Relaxed crystal structures

Bi2MgMnO6 (R3), relaxed in r2SCAN+U:
{"group": "R3", "cell": {"a": 5.511, "c": 13.634}, "sites": [["Bi", "3a", 0, 0, 0], ["Bi", "3a", 0, 0, 0.4987], ["Mg", "3a", 0, 0, 0.225], ["Mn", "3a", 0, 0, 0.7172], ["O", "9b", 0.1075, 0.773, 0.789], ["O", "9b", 0.1162, 0.3635, 0.2947]]}

Bi2MgMnO6 (C2/c), relaxed in r2SCAN+U:
{"group": "C2/c", "cell": {"a": 9.518, "b": 5.469, "c": 9.58, "beta": 107.93}, "sites": [["Bi", "8f", 0.1331, 0.2122, 0.6262], ["Mg", "4e", 0, 0.2481, 0.25], ["Mn", "4c", 0.25, 0.25, 0], ["O", "8f", 0.0925, 0.1945, 0.0819], ["O", "8f", 0.1511, 0.0381, 0.8436], ["O", "8f", 0.1598, 0.4703, 0.385]]}
